Relaxed crystal structures

Sm2Zn6Ge3 (P-62m), relaxed in r2SCAN:
{"group": "P-62m", "cell": {"a": 7.562, "c": 4.044}, "sites": [["Sm", "2c", "1/3", "2/3", 0], ["Zn", "3f", 0.1894, 0, 0], ["Zn", "3g", 0.7123, 0, 0.5], ["Ge", "3g", 0.3832, 0, 0.5]]}

SmMg4Rh5 (P4/mmm), relaxed in r2SCAN:
{"group": "P4/mmm", "cell": {"a": 3.203, "c": 15.57}, "sites": [["Sm", "1a", 0, 0, 0], ["Rh", "2h", 0.5, 0.5, 0.1162], ["Mg", "2g", 0, 0, 0.215], ["Rh", "2h", 0.5, 0.5, 0.3081], ["Mg", "2g", 0, 0, 0.4045], ["Rh", "1d", 0.5, 0.5, 0.5]]}

SmMg3Rh4 (P4/mmm), relaxed in r2SCAN:
{"group": "P4/mmm", "cell": {"a": 3.201, "c": 25.424}, "sites": [["Rh", "1c", 0.5, 0.5, 0], ["Sm", "2g", 0, 0, 0.0748], ["Rh", "2h", 0.5, 0.5, 0.1461], ["Mg", "2g", 0, 0, 0.2071], ["Rh", "2h", 0.5, 0.5, 0.2642], ["Mg", "2g", 0, 0, 0.3238], ["Rh", "2h", 0.5, 0.5, 0.3823], ["Mg", "2g", 0, 0, 0.4412], ["Rh", "1d", 0.5, 0.5, 0.5]]}

SmMg3Rh2Ag2 (P4/mmm), relaxed in r2SCAN:
{"group": "P4/mmm", "cell": {"a": 3.283, "c": 26.688}, "sites": [["Rh", "1c", 0.5, 0.5, 0], ["Sm", "2g", 0, 0, 0.0699], ["Rh", "2h", 0.5, 0.5, 0.1385], ["Mg", "2g", 0, 0, 0.1919], ["Ag", "2h", 0.5, 0.5, 0.2563], ["Mg", "2g", 0, 0, 0.3196], ["Ag", "2h", 0.5, 0.5, 0.3835], ["Mg", "2g", 0, 0, 0.4469], ["Rh", "1d", 0.5, 0.5, 0.5]]}

SmMg3Rh2Hg2 (P4/mmm), relaxed in r2SCAN:
{"group": "P4/mmm", "cell": {"a": 3.361, "c": 26.888}, "sites": [["Rh", "1c", 0.5, 0.5, 0], ["Sm", "2g", 0, 0, 0.0672], ["Rh", "2h", 0.5, 0.5, 0.1337], ["Mg", "2g", 0, 0, 0.1852], ["Hg", "2h", 0.5, 0.5, 0.2497], ["Mg", "2g", 0, 0, 0.3179], ["Hg", "2h", 0.5, 0.5, 0.3855], ["Mg", "2g", 0, 0, 0.4486], ["Rh", "1d", 0.5, 0.5, 0.5]]}
